Relaxed surfaces of Ga2Lu3ScSr9O18 (P-3)

Miller indices refer to the conventional cell with roughly a = 9.8 Å, c = 11.2 Å. A slab's termination, or an adsorbate's site, needn't be the most stable one. Unless it was free, the lattice is the bulk crystal's, which may come from another functional.

A (11-20) slab (12 Ga, 18 Lu, 108 O, 6 Sc and 54 Sr atoms), relaxed in r2SCAN:
198
Lattice="11.2465 0 0 0 16.9939 0 0 0 28.8354" pbc="T T F"
Sr 6.476 2.372 7.949
Sr 2.864 3.191 7.933
O 2.335 5.966 7.937
Sr 10.226 8.025 7.946
Sr 6.629 8.878 7.921
O 6.098 11.614 7.933
O 9.974 0.204 8.004
O 10.569 5.417 8.014
O 3.072 11.11 8.019
Sr 2.72 13.703 7.96
Sr 10.398 14.62 7.951
O 6.869 16.78 8.014
Sr 6.524 14.231 8.346
Sr 10.292 2.834 8.375
Sr 2.753 8.57 8.359
O 5.044 4.271 8.538
O 8.807 9.942 8.539
O 4.332 1.36 8.589
O 8.082 7.027 8.599
O 0.596 12.704 8.612
O 1.276 15.62 8.601
O 1.251 1.595 8.836
O 5.032 7.313 8.817
O 8.791 12.997 8.836
O 8.091 4.029 8.892
O 0.593 9.71 8.895
O 4.35 15.385 8.871
Lu 6.595 5.638 9.387
Sc 3.764 5.766 9.369
Lu 10.35 11.314 9.386
Sc 7.526 11.434 9.373
Lu 2.803 16.98 9.38
Lu 8.434 -0.002 9.536
Ga 0.025 0.099 9.455
Ga 9.334 5.563 9.484
Lu 0.889 5.666 9.516
Ga 1.839 11.254 9.496
Lu 4.651 11.337 9.516
Ga 5.585 16.916 9.475
O 2.464 4.176 10.132
O 6.225 9.856 10.148
O 6.852 1.463 10.197
O 10.588 7.13 10.192
O 3.1 12.802 10.203
O 10.004 15.54 10.209
O 9.991 1.353 10.469
O 10.607 4.312 10.501
O 2.447 7.01 10.498
O 3.114 9.984 10.501
O 6.205 12.688 10.476
O 6.87 15.651 10.492
Sr 4.68 2.831 10.875
Sr 8.445 8.495 10.878
Sr 0.914 14.165 10.877
O 4.343 0.12 11.038
O 8.112 5.778 11.044
O 1.269 16.903 11.03
O 5.09 5.55 11.053
O 8.849 11.203 11.06
O 0.621 11.451 11.054
Sr 0.951 2.558 11.326
Sr 8.421 3.106 11.321
Sr 4.712 8.232 11.329
Sr 0.901 8.765 11.345
Sr 8.465 13.89 11.337
Sr 4.665 14.439 11.313
Sr 6.562 0.239 12.597
Sr 2.81 5.413 12.61
Sr 10.326 5.929 12.615
Sr 6.571 11.068 12.608
Sr 2.8 11.559 12.602
Sr 10.324 16.729 12.608
O 3.132 2.66 12.819
O 6.175 3.015 12.805
O 6.892 8.328 12.824
O 9.979 8.653 12.833
O 10.62 13.975 12.835
O 2.408 14.373 12.805
Sr 2.795 0.028 13.042
Sr 6.556 5.692 13.047
Sr 10.318 11.325 13.063
O 8.812 1.511 13.435
O 5.051 12.833 13.446
O 0.651 4.129 13.454
O 1.249 7.185 13.487
O 4.378 9.791 13.472
O 8.136 15.456 13.47
O 1.252 9.953 13.743
O 5.056 15.656 13.739
O 0.644 1.354 13.757
O 8.82 4.338 13.762
O 4.373 7.025 13.757
O 8.129 12.678 13.767
Ga 1.879 2.84 14.414
Lu 4.651 2.839 14.435
Sc 7.503 2.832 14.422
Lu 10.356 2.829 14.394
Ga 0 8.497 14.418
Lu 2.81 8.492 14.401
Ga 5.623 8.497 14.418
Lu 8.436 8.502 14.435
Lu 0.89 14.165 14.441
Sc 3.743 14.162 14.413
Lu 6.595 14.154 14.401
Ga 9.367 14.154 14.422
O 6.191 1.338 15.096
O 3.118 4.315 15.068
O 9.995 7.04 15.092
O 6.874 9.969 15.078
O 2.427 12.656 15.073
O 10.603 15.64 15.078
O 9.998 9.809 15.348
O 3.111 1.538 15.365
O 6.195 4.16 15.389
O 6.869 7.203 15.364
O 10.596 12.865 15.381
O 2.435 15.483 15.401
Sr 0.929 5.668 15.773
Sr 4.69 11.302 15.788
Sr 8.451 16.966 15.793
O 8.838 2.621 16.03
O 0.627 3.019 16
O 1.267 8.341 16.003
O 4.354 8.666 16.012
O 5.071 13.979 16.03
O 8.115 14.334 16.017
Sr 0.922 0.265 16.228
Sr 8.447 5.435 16.234
Sr 4.675 5.926 16.227
Sr 0.92 11.065 16.22
Sr 8.436 11.58 16.225
Sr 4.684 16.755 16.238
Sr 6.582 2.555 17.522
Sr 2.782 3.104 17.498
Sr 10.345 8.229 17.491
Sr 6.535 8.762 17.506
Sr 2.825 13.887 17.514
Sr 10.296 14.435 17.509
O 9.977 0.091 17.806
O 10.625 5.543 17.782
O 2.398 5.791 17.775
O 3.135 11.216 17.791
O 6.157 11.444 17.783
O 6.903 16.874 17.797
Sr 10.333 2.828 17.959
Sr 2.802 8.498 17.957
Sr 6.566 14.163 17.96
O 4.377 1.343 18.344
O 8.132 7.009 18.334
O 8.8 9.984 18.337
O 0.64 12.682 18.335
O 5.041 4.305 18.36
O 1.256 15.641 18.366
O 1.242 1.454 18.626
O 8.146 4.192 18.632
O 0.658 9.864 18.644
O 4.394 15.531 18.639
O 5.022 7.138 18.688
O 8.783 12.818 18.703
Lu 2.812 0.002 19.3
Lu 6.596 5.657 19.319
Ga 9.408 5.74 19.34
Lu 10.357 11.328 19.319
Ga 5.661 0.078 19.36
Lu 0.897 5.68 19.449
Ga 1.912 11.431 19.352
Lu 4.652 11.356 19.448
Ga 11.222 16.894 19.38
Lu 8.443 0.014 19.456
Sc 3.721 5.559 19.463
Sc 7.482 11.228 19.466
O 10.653 7.284 19.941
O 3.155 12.964 19.943
O 6.896 1.609 19.965
O 2.456 3.997 20
O 6.215 9.681 20.018
O 9.996 15.398 19.999
O 9.97 1.374 20.234
O 10.651 4.29 20.223
O 3.164 9.967 20.236
O 6.914 15.634 20.246
O 2.439 7.052 20.296
O 6.203 12.722 20.298
Sr 4.723 2.763 20.489
Sr 8.493 8.424 20.477
Sr 0.954 14.16 20.46
O 4.377 0.214 20.821
O 8.174 5.884 20.817
O 0.677 11.577 20.821
O 1.273 16.79 20.831
Sr 0.848 2.374 20.885
Sr 8.526 3.291 20.875
O 5.148 5.38 20.902
Sr 4.618 8.116 20.914
Sr 1.021 8.969 20.89
O 8.912 11.028 20.898
Sr 8.382 13.803 20.903
Sr 4.77 14.622 20.887

A (01-11) slab (8 Ga, 12 Lu, 72 O, 4 Sc and 36 Sr atoms), relaxed in r2SCAN with the first 56 atoms held:
132
Lattice="9.8114 0 0 -4.9057 14.0954 0 0 0 29.5986" pbc="T T F"
O 0.957 2.125 11.975
Lu 0 4.126 12.086
Sr 6.224 4.15 12.07
O 0.981 6.141 12.212
O 0.672 10.867 12.221
Sr -3.143 13.736 12.269
O 6.501 8.713 12.392
Sc 0 12.817 12.619
O 8.212 2.795 12.863
O 4.257 0.683 13.026
Sr 3.139 11.898 12.963
O 3.986 5.331 13.079
Sr -1.334 7.371 13.218
Lu 4.906 7.362 13.191
O 9.167 0.037 13.326
O 3.955 9.386 13.282
Sr 3.114 2.847 13.398
O -1.629 11.866 13.543
Ga 0 1.916 13.755
O 6.503 6.039 14.015
Sr 6.715 1.033 14.112
O 0.642 3.795 14.186
O 0.956 8.537 14.229
Sr -3.578 10.55 14.299
Lu 0 10.542 14.338
O 5.583 3.245 14.48
Sr 1.796 6.021 14.546
O 0.957 12.568 14.472
O 1.6 1.034 14.647
Ga 4.906 5.122 14.883
O -1.6 9.21 15.119
Sr 8.016 4.223 15.219
O 4.228 6.999 15.286
O 3.949 11.772 15.294
Lu 4.906 13.798 15.428
O 8.856 1.707 15.537
Sr -1.328 13.79 15.467
O -0.642 6.449 15.58
Sr 3.096 9.211 15.654
O 3.308 4.205 15.751
Ga 0 8.328 16.011
O -3.277 12.473 16.222
Sr 6.697 7.397 16.368
O 0.644 10.208 16.44
O 5.857 0.858 16.483
Sr 1.334 2.874 16.548
Lu 4.906 2.882 16.575
O 5.826 4.913 16.687
O 5.555 9.561 16.74
Sr 1.766 12.442 16.803
O 1.6 7.449 16.903
Sc 4.906 11.523 17.147
O 3.31 1.531 17.374
Sr -1.763 10.603 17.497
O 4.234 13.472 17.545
O -0.981 4.104 17.553
O -4.146 12.642 7.704
O 1.621 9.845 8.193
Sr -1.864 12.994 8.443
Ga 4.74 14.074 8.37
O -0.411 1.773 8.462
O -1.144 6.739 8.567
Lu -0.122 8.862 8.628
O 4.108 1.614 8.835
Sr 8.22 3.997 8.828
Sr 3.465 8.688 8.772
O -0.985 10.775 8.896
O 5.357 4.951 9.303
O 3.355 13.145 9.263
Ga 4.971 3.184 9.395
Sr 1.742 2.232 9.633
O 1.684 7.32 9.559
O 5.78 9.667 9.706
Sr 1.409 11.726 9.66
Lu 4.984 11.746 9.73
O 0.62 4.356 9.992
Sr 6.708 7.262 9.97
O -3.865 13.878 9.991
O 6.554 2.43 10.155
Sc 0.032 6.401 10.189
O 3.336 10.454 10.629
Sr 3.097 5.548 10.709
O -0.935 13.143 10.742
O -0.637 8.366 10.764
Sr 8.442 0.95 10.931
Lu 4.921 0.974 10.897
O 3.96 3.055 11.078
O 4.284 7.635 11.111
Sr -1.814 10.48 11.128
O -1.67 5.432 11.259
Ga 4.91 9.572 11.478
Sr 1.76 8.684 11.81
O 1.615 13.832 11.782
O 5.577 11.48 11.875
Sr 3.574 6.083 17.566
Lu 0.041 6.093 17.702
O -0.959 8.143 17.827
Sr 8.045 1.551 17.88
O 3.281 10.456 17.947
O -0.63 12.797 17.873
Ga 4.93 0.632 18.262
O 1.713 4.756 18.531
Sr -3.09 13.793 18.623
O 5.475 2.617 18.697
O 5.886 7.181 18.76
Lu 4.834 9.253 18.807
Sr 1.381 9.36 18.851
O 0.625 1.837 19.033
Sr 6.658 4.678 19.037
O 5.723 11.189 19.046
O 1.589 13.944 19.087
Sc -0.066 3.799 19.566
Sr 3.083 2.737 19.684
O 3.236 7.806 19.655
O -0.455 5.988 19.861
Lu -0.06 12.423 19.931
Sr -1.824 8.055 20.035
O -1.319 10.627 20.028
Sr 3.453 12.647 20.007
O 4.045 0.461 20.076
O 8.102 2.969 20.214
O 1.576 11.272 20.283
Ga 4.839 7.099 20.4
O 4.456 5.341 20.61
Sr 1.946 5.764 20.807
Sr 6.339 1.525 20.936
O -3.87 13.528 20.915
O 5.694 8.688 20.952
Lu 0.147 1.326 21.151
O 1.192 3.438 21.187
Sr -3.295 11.198 21.218
O 8.196 0.398 21.591

A (2-1-11) slab (12 Ga, 18 Lu, 108 O, 6 Sc and 54 Sr atoms), relaxed in r2SCAN with the first 89 atoms held:
198
Lattice="14.9247 0 0 5.2497 13.9709 0 0 0 29.9698" pbc="T T F"
Ga 7.059 1.444 11.986
O 5.309 8.696 12.115
Sr 12.649 2.171 12.197
O 10.727 4.216 12.212
Sr 6.481 11.044 12.24
O 6.783 6.347 12.403
Lu 4.578 6.615 12.38
O 18.945 11.522 12.395
O 8.228 8.925 12.517
Sr 9.393 6.538 12.633
O 17.29 13.741 12.617
Ga 16.949 11.738 12.737
Sr 4.331 2.966 12.84
O 16.609 9.734 12.856
O 5.496 0.579 12.956
Lu 9.146 2.889 13.093
O 6.942 3.158 13.07
O 14.954 11.953 13.078
Sr 12.493 12.431 13.234
O 2.998 5.288 13.262
Sr 16 7.334 13.277
O 8.416 0.808 13.359
Ga 6.665 8.061 13.488
O 14.567 1.325 13.611
Sr 15.773 3.692 13.742
Sr 12.26 8.798 13.7
O 10.355 10.816 13.718
O 13.357 4.189 13.882
O 6.364 12.954 13.892
Lu 19.065 13.202 13.859
O 2.584 1.574 14.025
O 11.657 6.443 14.143
Sr 9.005 13.158 14.144
Sc 11.295 4.376 14.233
O 10.945 2.301 14.3
Sr 3.896 9.591 14.313
O 5.102 7.199 14.458
O 9.229 4.546 14.604
Lu 8.756 9.509 14.597
O 6.548 9.775 14.574
O 17.449 11.914 14.702
Sr 15.598 13.912 14.747
Sr 6.809 5.048 14.751
O 8.024 7.426 14.86
Ga 1.012 0.701 14.985
O 14.175 7.948 15.11
Sr 6.601 1.462 15.223
Sr 15.39 10.325 15.219
O 4.75 3.459 15.268
O 15.651 5.598 15.395
Lu 13.443 5.864 15.373
O 12.97 10.827 15.366
O 17.097 8.174 15.512
Sr 3.379 5.782 15.657
Sc 10.905 10.997 15.737
O 11.254 13.072 15.67
Sr 13.195 2.215 15.826
O 10.542 8.93 15.827
O 19.615 13.799 15.945
Lu 3.134 2.171 16.111
O 0.91 2.419 16.078
O 8.842 11.184 16.088
Sr 6.426 11.681 16.228
O 11.844 4.557 16.252
Sr 9.94 6.575 16.27
O 2.383 0.077 16.359
Ga 15.534 7.312 16.482
O 8.534 0.594 16.611
Sr 9.706 2.942 16.736
Sr 6.199 8.039 16.693
O 4.277 10.085 16.708
O 7.245 3.42 16.892
O 15.258 12.215 16.9
Lu 13.053 12.484 16.877
O 11.453 0.823 17.014
O 5.59 5.639 17.114
Sr 17.868 12.407 17.129
Ga 5.25 3.635 17.233
Sr 12.806 8.835 17.337
O 4.909 1.632 17.353
O 13.971 6.448 17.453
O 3.254 3.851 17.575
Lu 17.621 8.758 17.59
O 15.416 9.026 17.567
Sr 15.718 4.329 17.73
O 11.472 11.157 17.758
Sr 9.55 13.202 17.773
O 16.89 6.677 17.855
Ga 15.14 13.929 17.984
O 7.334 12.008 7.718
Sr 9.26 10.155 7.914
O 10.067 5.356 8.026
O 14.56 2.394 8.068
Sr 0.893 0.274 8.248
O 8.786 7.884 8.264
Ga 8.412 6.035 8.391
O 6.652 5.627 8.579
Lu 5.816 10.766 8.671
Sr 4.433 6.519 8.776
O 18.83 11.365 8.767
O 2.001 4.854 9.114
O 5.21 8.709 9.078
Ga 13.173 2.074 9.229
O 11.254 9.375 9.159
Lu 10.698 7.204 9.272
Sr 3.76 2.876 9.393
Sr 12.505 11.509 9.359
O 10.178 12.162 9.413
O 3.063 0.579 9.525
O 12.837 6.973 9.548
Sr 15.178 7.248 9.635
O 14.245 9.584 9.61
Sc 8.095 12.414 9.647
O 11.622 1.263 9.719
Sr 10.417 3.673 9.78
Lu 15.279 3.584 9.907
O 7.785 10.365 9.92
O 13.051 3.733 10.161
O 6.078 12.58 10.168
O 8.965 6.015 10.318
Sr 7.2 8.047 10.321
Sr 18.418 13.03 10.298
O 14.487 1.377 10.479
Ga 12.694 8.718 10.476
Sr 18.304 9.645 10.63
O 5.606 2.084 10.69
Sr 6.929 4.375 10.752
O 4.518 4.987 10.833
O 16.399 11.642 10.845
Lu 10.282 13.923 10.783
O 12.483 13.602 10.932
O 8.658 2.341 11.043
O 2.769 7.224 11.018
Sc 2.41 5.183 11.133
Sr 15.072 13.933 11.135
O 2.096 3.055 11.244
Sr 9.966 10.264 11.345
O 15.3 5.297 11.42
O 11.134 7.888 11.448
Lu 14.848 10.26 11.584
O 12.599 10.493 11.61
Sr 12.863 5.751 11.72
O 8.665 12.724 11.717
Sr 1.504 0.646 11.761
O 14.114 8.122 11.919
O 8.122 7.275 18.105
Sr 0.543 0.742 18.173
Sr 9.384 9.588 18.239
O 13.554 2.606 18.275
O 9.584 4.858 18.361
Lu 7.354 5.116 18.383
O 11.157 7.415 18.514
Sr 12.262 5.052 18.594
O 6.923 10.081 18.561
Sr 7.118 1.47 18.78
Sc 4.923 10.199 18.789
O 5.166 12.276 18.756
O 13.549 12.999 18.941
O 4.544 8.14 18.997
O 9.725 1.719 19.055
O 5.807 3.727 19.131
Sr 15.209 10.998 19.107
Lu 11.937 1.41 19.188
Sr 3.904 5.676 19.26
O 17.634 10.273 19.313
O 16.597 13.227 19.296
Ga 9.555 6.598 19.526
O 7.712 13.917 19.506
Sr 3.774 2.338 19.659
O 1.224 2.705 19.812
Sr 14.937 7.329 19.761
O 13.046 9.597 19.781
O 9.189 11.599 19.856
O 14.5 4.95 20.02
Sr 11.801 11.706 20.033
Lu 6.963 11.768 20.084
O 5.343 0.129 20.254
Sc 14.142 2.919 20.305
Sr 7.163 8.113 20.336
O 7.956 5.782 20.377
O 13.899 0.777 20.464
O 9.507 8.382 20.468
O 12.039 3.142 20.558
Sr 9.692 3.795 20.578
Lu 11.702 8.036 20.581
Sr 18.472 12.475 20.575
O 10.924 5.878 20.747
Ga 9.054 13.279 20.756
O 5.317 10.442 20.868
O 16.965 6.758 20.968
O 3.369 4.087 21.116
Sr 3.377 8.672 21.07
Lu 16.37 4.638 21.302
O 13.319 7.261 21.612
Sr 1.135 1.099 21.715
O 7.689 12.947 21.941
Sr 12.881 5.097 22.062
O 14.918 3.327 22.254

A (11-21) slab (12 Ga, 18 Lu, 108 O, 6 Sc and 54 Sr atoms), relaxed in r2SCAN with the first 73 atoms held:
198
Lattice="14.9247 0 0 -5.2497 13.9709 0 0 0 28.8199" pbc="T T F"
Sr 9.106 0.925 11.943
O 10.366 3.372 11.913
Sr 0.343 9.79 11.985
O -2.353 10.12 12.127
Ga 6.45 5.869 12.197
O 0.328 1.618 12.266
Sr 12.557 1.948 12.408
Sr 3.794 10.813 12.45
O 2.534 8.365 12.48
Lu 2.553 1.677 12.553
O 2.044 3.863 12.57
O 7.748 13.436 12.568
O -1.028 4.357 12.726
Sr 0.887 6.308 12.852
O 6.273 11.087 12.853
Ga 8.26 11.506 12.947
Sr 5.965 2.762 13.037
O 10.245 11.927 13.041
O 7.841 4.736 13.159
O 4.9 5.174 13.319
Lu 4.335 7.334 13.319
O 8.771 9.577 13.329
O 4.336 0.664 13.407
Sr 9.188 7.083 13.471
O 6.555 7.394 13.541
Sr -2.198 12.19 13.475
Sc 0.405 3.165 13.693
O 3.941 12.881 13.794
Sr 1.242 13.222 13.916
O 11.397 5.669 13.979
Sr -2.265 8.125 13.959
O 10.89 1.165 14.055
O 1.69 10.739 14.076
Lu 6.169 12.954 14.057
O 7.849 1.688 14.231
Sr 9.748 3.618 14.352
O 0.217 8.397 14.356
Ga 2.213 8.803 14.445
Sr 14.852 0.017 14.537
O 4.208 9.21 14.533
O 1.826 1.948 14.659
O 13.709 2.471 14.835
Lu -1.744 4.653 14.833
O 2.736 6.868 14.814
Sr 6.69 9.482 14.931
O 7.953 11.937 14.91
Sr 3.183 4.385 14.974
O 0.484 4.726 15.096
Sc 9.27 0.471 15.197
O -2.13 10.213 15.348
Sr 6.623 5.416 15.415
Sr 10.162 10.524 15.419
O 5.339 2.972 15.482
O 10.579 8.029 15.56
Lu 0.09 10.273 15.571
O -0.475 12.432 15.571
O -3.415 12.871 15.731
O 9.105 5.68 15.849
Sr 3.71 0.873 15.853
Ga 11.09 6.101 15.942
O -1.848 6.519 16.037
Sr 3.538 11.298 16.038
O 5.453 13.249 16.164
Lu 7.122 1.958 16.337
O 11.602 4.17 16.322
O 2.381 13.744 16.319
Sr 0.631 6.793 16.44
O 1.891 9.241 16.41
Sr 12.043 1.688 16.482
O 9.347 2.018 16.623
Ga -2.025 11.738 16.693
O 6.778 7.486 16.763
Sr 4.082 7.817 16.905
Sr 1.173 9.666 7.904
O 3.638 9.669 7.893
O 11.148 2.386 7.968
Sr 12.202 4.85 8.113
O 1.405 7.333 8.1
Ga -5.122 13.869 8.117
Lu 5.701 9.893 8.187
O 5.457 11.96 8.227
O 2.363 12.793 8.259
Sr 9.563 0.378 8.397
O -3.764 12.789 8.444
O -0.522 5.099 8.607
Ga 2.215 5.655 8.634
O 7.521 8.784 8.642
O 4 6.145 8.739
Sr 9.151 10.823 8.692
O 8.201 13.266 8.741
O 0.149 1.519 8.932
Lu 12.741 1.488 8.945
O 2.389 3.806 8.894
Sr 2.772 1.403 9.073
Sc 3.581 11.401 9.06
Sr 6.235 6.405 9.15
O -2.631 7.003 9.269
Lu -0.27 6.955 9.437
O -0.759 9.375 9.439
O -0.385 13.9 9.458
Sr 6.26 2.141 9.627
O 10.16 4.876 9.608
Sr 9.836 7.356 9.568
O 8.702 2.406 9.848
O 10.96 9.83 9.763
Sr -1.962 11.729 9.83
Ga 10.614 2.958 9.927
O 12.621 3.262 10.105
Sr 3.215 8.15 10.053
O 1.969 10.616 10.15
O 5.112 10.044 10.185
Lu 1.447 12.803 10.218
O 11.233 0.902 10.304
Sr 0.271 3.686 10.346
O 1.543 6.067 10.454
Sc -2.358 8.606 10.514
Sr 6.361 12.423 10.561
O 3.727 12.811 10.614
O 6.376 4.335 10.697
O 4.142 2.172 11.046
Sr 3.735 4.646 10.956
O 8.001 6.556 11.024
O 8.56 11.074 10.968
Lu 8.573 4.397 11.065
Sr 9.836 13.487 11.143
O 5.145 7.028 11.232
O -2.645 13.811 11.282
Sr 6.956 8.99 11.447
Ga 4.615 0.21 11.45
O 6.62 0.669 11.493
Sr 12.068 5.463 11.592
O -0.997 7.417 11.553
O -0.152 12.285 11.723
O 10.843 7.864 11.756
Lu 10.397 10.019 11.882
O 14.333 0.3 16.93
Sr 0.547 2.741 16.97
O 4.512 5.326 17.005
O 8.527 9.739 17.049
Lu 8.971 7.567 17.063
O 5.452 10.202 17.228
O 3.044 2.962 17.325
Ga 5.086 3.437 17.446
Sr 7.322 12.166 17.377
O 7.03 3.837 17.451
Sr -2.549 8.617 17.564
O -0.688 10.593 17.615
O 5.524 1.478 17.78
O -3.56 11.064 17.812
O 10.794 6.569 17.888
Lu -4.164 13.273 17.888
Sr 9.514 4.041 17.99
Sr 0.718 13.019 18.011
O -1.921 13.301 18.131
O 0.722 4.859 18.177
Sr 12.958 5.164 18.366
Sc 6.813 9.017 18.373
O 2.898 11.518 18.394
O 13.41 2.681 18.521
Sr 4.212 13.937 18.541
Lu 2.961 4.821 18.607
O 12.029 0.345 18.734
O 2.49 7.01 18.703
O -0.652 7.567 18.68
Sr 1.217 9.486 18.865
Ga 13.929 0.787 19.023
Sr 6.372 5.868 19.029
O 1 1.254 19.063
O 8.416 7.872 19.138
Sr 3.483 1.552 19.263
O 4.798 3.779 19.35
Sr 9.572 10.21 19.341
O 9.214 12.737 19.281
O 5.169 8.32 19.405
Lu 4.706 10.653 19.409
O 7.066 10.663 19.53
O 9.62 2.065 19.598
Sc 0.843 6.209 19.805
Sr -1.782 11.269 19.757
O 11.313 4.335 19.857
Lu 11.668 2.299 19.96
Sr 7.312 2.488 19.995
O 2.114 13.809 20.02
O 8.135 4.804 20.052
O 0.477 11.507 20.13
O -2.871 9.077 20.194
Sr 9.922 6.249 20.293
Ga 2.283 11.973 20.269
O 4.926 12.479 20.311
Sr 0.037 3.262 20.534
O 2.057 4.793 20.561
O -0.96 5.666 20.674
Lu -1.255 7.75 20.691
O 3.044 10.27 20.763
Sr 7.142 12.841 20.761
O 13.405 1.289 20.902
Sr 3.271 7.946 20.958
O 0.813 7.964 20.96

A (11-21) slab (12 Ga, 18 Lu, 108 O, 6 Sc and 54 Sr atoms), relaxed in r2SCAN with the first 73 atoms held:
198
Lattice="14.9247 0 0 -5.2497 13.9709 0 0 0 28.8199" pbc="T T F"
Sr 9.106 0.925 11.943
O 10.366 3.372 11.913
Sr 0.343 9.79 11.985
O -2.353 10.12 12.127
Ga 6.45 5.869 12.197
O 0.328 1.618 12.266
Sr 12.557 1.948 12.408
Sr 3.794 10.813 12.45
O 2.534 8.365 12.48
Lu 2.553 1.677 12.553
O 2.044 3.863 12.57
O 7.748 13.436 12.568
O -1.028 4.357 12.726
Sr 0.887 6.308 12.852
O 6.273 11.087 12.853
Ga 8.26 11.506 12.947
Sr 5.965 2.762 13.037
O 10.245 11.927 13.041
O 7.841 4.736 13.159
O 4.9 5.174 13.319
Lu 4.335 7.334 13.319
O 8.771 9.577 13.329
O 4.336 0.664 13.407
Sr 9.188 7.083 13.471
O 6.555 7.394 13.541
Sr -2.198 12.19 13.475
Sc 0.405 3.165 13.693
O 3.941 12.881 13.794
Sr 1.242 13.222 13.916
O 11.397 5.669 13.979
Sr -2.265 8.125 13.959
O 10.89 1.165 14.055
O 1.69 10.739 14.076
Lu 6.169 12.954 14.057
O 7.849 1.688 14.231
Sr 9.748 3.618 14.352
O 0.217 8.397 14.356
Ga 2.213 8.803 14.445
Sr 14.852 0.017 14.537
O 4.208 9.21 14.533
O 1.826 1.948 14.659
O 13.709 2.471 14.835
Lu -1.744 4.653 14.833
O 2.736 6.868 14.814
Sr 6.69 9.482 14.931
O 7.953 11.937 14.91
Sr 3.183 4.385 14.974
O 0.484 4.726 15.096
Sc 9.27 0.471 15.197
O -2.13 10.213 15.348
Sr 6.623 5.416 15.415
Sr 10.162 10.524 15.419
O 5.339 2.972 15.482
O 10.579 8.029 15.56
Lu 0.09 10.273 15.571
O -0.475 12.432 15.571
O -3.415 12.871 15.731
O 9.105 5.68 15.849
Sr 3.71 0.873 15.853
Ga 11.09 6.101 15.942
O -1.848 6.519 16.037
Sr 3.538 11.298 16.038
O 5.453 13.249 16.164
Lu 7.122 1.958 16.337
O 11.602 4.17 16.322
O 2.381 13.744 16.319
Sr 0.631 6.793 16.44
O 1.891 9.241 16.41
Sr 12.043 1.688 16.482
O 9.347 2.018 16.623
Ga -2.025 11.738 16.693
O 6.778 7.486 16.763
Sr 4.082 7.817 16.905
Sr 1.171 9.667 7.906
O 3.636 9.668 7.898
O 11.144 2.387 7.978
Sr 12.206 4.843 8.114
O 1.405 7.335 8.105
Ga -5.147 13.882 8.057
Lu 5.7 9.896 8.187
O 5.448 11.963 8.228
O 2.36 12.793 8.266
Sr 9.564 0.379 8.395
O -0.517 5.102 8.604
Ga 2.21 5.652 8.634
O -3.816 12.796 8.559
O 3.998 6.141 8.741
O 7.511 8.78 8.651
Sr 9.161 10.85 8.697
O 8.193 13.273 8.791
O 2.385 3.804 8.897
O 0.139 1.503 8.979
Lu 12.749 1.479 8.951
Sr 2.744 1.39 9.074
Sr 6.233 6.406 9.15
Sc 3.58 11.402 9.065
O -2.63 6.996 9.279
Lu -0.269 6.954 9.442
O -0.758 9.369 9.444
O -0.391 13.892 9.466
Sr 6.252 2.138 9.627
O 10.158 4.876 9.608
Sr 9.834 7.359 9.569
O 10.957 9.814 9.765
Sr -1.971 11.73 9.838
O 8.695 2.407 9.851
Ga 10.616 2.951 9.92
O 12.621 3.264 10.11
Sr 3.214 8.148 10.05
O 5.109 10.046 10.187
O 1.967 10.615 10.156
Lu 1.445 12.801 10.224
O 11.223 0.909 10.313
Sr 0.266 3.679 10.342
O 1.543 6.068 10.459
Sc -2.359 8.603 10.516
Sr 6.368 12.43 10.555
O 3.722 12.809 10.623
O 6.372 4.334 10.702
O 4.139 2.171 11.048
Sr 3.733 4.643 10.951
O 7.998 6.556 11.028
O 8.558 11.066 10.975
Lu 8.575 4.393 11.059
Sr 9.84 13.493 11.103
O 5.142 7.028 11.236
O -2.638 13.807 11.302
Sr 6.957 8.992 11.436
Ga 4.611 0.207 11.451
O 6.618 0.671 11.498
Sr 12.066 5.46 11.584
O -0.998 7.416 11.563
O -0.146 12.284 11.738
O 10.843 7.863 11.767
Lu 10.396 10.019 11.881
O 14.329 0.304 16.946
Sr 0.55 2.742 16.961
O 4.517 5.328 17.019
Lu 8.973 7.566 17.059
O 8.526 9.739 17.059
O 5.45 10.202 17.239
O 3.048 2.963 17.332
Ga 5.085 3.436 17.447
Sr 7.322 12.164 17.37
O 7.032 3.834 17.461
Sr -2.548 8.617 17.555
O -0.688 10.594 17.62
O 5.532 1.479 17.792
O -3.558 11.065 17.818
O 10.793 6.569 17.893
Lu -4.159 13.27 17.888
Sr 9.516 4.043 17.979
Sr 0.716 13.016 18.004
O -1.919 13.301 18.137
O 0.721 4.854 18.185
Sr 12.959 5.162 18.359
Sc 6.815 9.015 18.371
O 2.901 11.521 18.399
O 13.408 2.682 18.523
Sr 4.213 13.938 18.53
Lu 2.963 4.82 18.614
O 12.024 0.345 18.738
O 2.486 7.01 18.707
O -0.654 7.567 18.68
Sr 1.216 9.483 18.861
Ga 13.934 0.785 19.012
Sr 6.373 5.872 19.024
O 1.002 1.254 19.064
O 8.412 7.864 19.139
Sr 3.481 1.55 19.265
Sr 9.574 10.21 19.342
O 9.214 12.735 19.283
O 4.802 3.778 19.357
O 5.17 8.318 19.408
Lu 4.71 10.649 19.41
O 7.062 10.662 19.536
O 9.617 2.069 19.604
Sc 0.84 6.209 19.806
Sr -1.783 11.265 19.756
O 11.305 4.328 19.856
Lu 11.675 2.29 19.956
Sr 7.291 2.489 19.973
O 2.123 13.808 20.026
O 8.141 4.804 20.052
O 0.479 11.514 20.13
O -2.88 9.072 20.196
Sr 9.933 6.264 20.284
Ga 2.285 11.969 20.267
O 4.928 12.482 20.311
Sr 0.043 3.259 20.527
O 2.057 4.799 20.568
O -0.97 5.664 20.672
Lu -1.26 7.749 20.689
O 3.047 10.27 20.766
Sr 7.151 12.842 20.761
O 13.405 1.287 20.9
Sr 3.268 7.943 20.96
O 0.808 7.965 20.962
